Relaxed surfaces of Ca2V2O7 (C2/m)

Miller indices refer to the conventional cell with roughly a = 7.2 Å, b = 9.2 Å, c = 5.0 Å, beta = 103.3°. A slab's termination, or an adsorbate's site, needn't be the most stable one. Unless it was free, the lattice is the bulk crystal's, which may come from another functional.

A (110) slab with H added as an adsorbate (4 Ca, 1 H, 14 O and 4 V atoms, net moment 1 μB), relaxed in r2SCAN+U with the first 7 atoms held:
23
Lattice="4.9557 0 0 0.7683 5.8204 0 0 0 25.0221" pbc="T T F"
O 4.859 1.882 6.189
O 2.233 5.381 6.452
Ca 3.305 3.413 6.864
V 0.803 0.906 7.208
O 2.017 1.892 7.915
O 4.691 0.33 8.535
O 4.011 3.749 8.969
V 4.924 4.969 9.728
Ca 2.494 2.249 10.198
O 1.298 4.269 10.494
O 3.22 0.076 10.789
O 0.935 1.501 11.923
O 3.637 3.133 12.009
Ca 2.461 5.16 12.335
V 4.945 2.528 12.891
O 0.959 3.815 13.466
O 4.386 1.72 14.345
O 3.24 5.233 14.565
V 3.611 0.379 15.41
Ca 1.858 3.709 15.482
O 5.518 5.358 16.33
O 2.56 1.686 16.385
H 1.916 1.226 16.937

A (110) slab with H added as an adsorbate (4 Ca, 1 H, 14 O and 4 V atoms, net moment 1 μB), relaxed in r2SCAN+U with the first 7 atoms held:
23
Lattice="4.9557 0 0 0.7683 5.8204 0 0 0 25.0221" pbc="T T F"
O 4.859 1.882 6.189
O 2.233 5.381 6.452
Ca 3.305 3.413 6.864
V 0.803 0.906 7.208
O 2.017 1.892 7.915
O 4.691 0.33 8.535
O 4.011 3.749 8.969
V 4.938 4.958 9.728
Ca 2.563 2.229 10.19
O 1.313 4.244 10.477
O 3.245 0.039 10.815
O 0.971 1.514 11.783
O 3.65 3.124 12.055
Ca 2.416 5.119 12.319
V 4.993 2.455 12.843
O 0.961 3.716 13.551
O 4.514 1.386 14.15
H 1.112 0.628 14.548
O 1.882 0.016 14.587
V 3.344 0.88 15.55
Ca 1.553 4.091 15.71
O 2.673 2.258 16.26
O 4.841 5.416 16.375

A (110) slab with H added as an adsorbate (4 Ca, 1 H, 14 O and 4 V atoms, net moment 1 μB), relaxed in r2SCAN+U with the first 7 atoms held:
23
Lattice="4.9557 0 0 0.7683 5.8204 0 0 0 25.0221" pbc="T T F"
O 4.859 1.882 6.189
O 2.233 5.381 6.452
Ca 3.305 3.413 6.864
V 0.803 0.906 7.208
O 2.017 1.892 7.915
O 4.691 0.33 8.535
O 4.011 3.749 8.969
V 4.921 4.967 9.731
Ca 2.549 2.248 10.184
O 1.264 4.239 10.533
O 3.218 0.054 10.797
O 1.034 1.537 11.802
O 3.57 3.18 12.07
Ca 2.391 5.168 12.35
V 5.016 2.583 12.731
O 0.929 3.878 13.616
O 4.59 1.398 14.229
H 0.516 0.918 14.449
O 1.86 0.155 14.654
V 3.232 0.937 15.433
Ca 1.507 4.204 15.672
O 2.708 2.335 16.189
O 4.762 5.63 16.395

A (110) slab with H added as an adsorbate (4 Ca, 1 H, 14 O and 4 V atoms, net moment 1 μB), relaxed in r2SCAN+U with the first 7 atoms held:
23
Lattice="4.9557 0 0 0.7683 5.8204 0 0 0 25.0221" pbc="T T F"
O 4.859 1.882 6.189
O 2.233 5.381 6.452
Ca 3.305 3.413 6.864
V 0.803 0.906 7.208
O 2.017 1.892 7.915
O 4.691 0.33 8.535
O 4.011 3.749 8.969
V 4.923 4.969 9.728
Ca 2.49 2.25 10.198
O 1.297 4.271 10.495
O 3.219 0.079 10.786
O 0.935 1.499 11.94
O 3.646 3.141 11.995
Ca 2.466 5.158 12.336
V 4.943 2.536 12.894
O 0.964 3.818 13.469
O 4.36 1.748 14.349
O 3.269 5.201 14.559
V 3.61 0.382 15.402
Ca 1.86 3.707 15.486
O 5.555 5.405 16.318
O 2.485 1.644 16.351
H 1.787 1.155 16.806

A (110) slab with H added as an adsorbate (4 Ca, 1 H, 14 O and 4 V atoms, net moment 1 μB), relaxed in r2SCAN+U with the first 7 atoms held:
23
Lattice="4.9557 0 0 0.7683 5.8204 0 0 0 25.0221" pbc="T T F"
O 4.859 1.882 6.189
O 2.233 5.381 6.452
Ca 3.305 3.413 6.864
V 0.803 0.906 7.208
O 2.017 1.892 7.915
O 4.691 0.33 8.535
O 4.011 3.749 8.969
V 4.931 4.963 9.73
Ca 2.523 2.236 10.18
O 1.305 4.26 10.491
O 3.227 0.046 10.809
O 0.939 1.507 11.798
O 3.6 3.088 12.048
Ca 2.435 5.149 12.35
V 4.957 2.46 12.839
O 0.892 3.785 13.469
O 4.496 1.458 14.199
O 2.935 5.567 14.661
V 3.172 0.939 15.393
Ca 1.444 4.148 15.552
O 2.546 2.309 16.165
O 5.08 5.735 16.594
H 4.718 5.717 17.483

A (110) slab (4 Ca, 14 O and 4 V atoms), relaxed in r2SCAN+U with the first 7 atoms held:
22
Lattice="4.9557 0 0 0.7683 5.8204 0 0 0 25.0221" pbc="T T F"
O 4.859 1.882 6.189
O 2.233 5.381 6.452
Ca 3.305 3.413 6.864
V 0.803 0.906 7.208
O 2.017 1.892 7.915
O 4.691 0.33 8.535
O 4.011 3.749 8.969
V 4.936 4.959 9.735
Ca 2.571 2.23 10.159
O 1.307 4.246 10.493
O 3.235 0.029 10.823
O 0.959 1.509 11.692
O 3.653 3.108 12.033
Ca 2.391 5.129 12.363
V 4.983 2.395 12.786
O 0.949 3.605 13.555
O 4.47 1.19 13.978
O 2.954 5.459 14.606
V 3.403 0.625 15.309
Ca 1.667 3.938 15.655
O 2.746 1.974 16.061
O 5.068 5.471 16.331
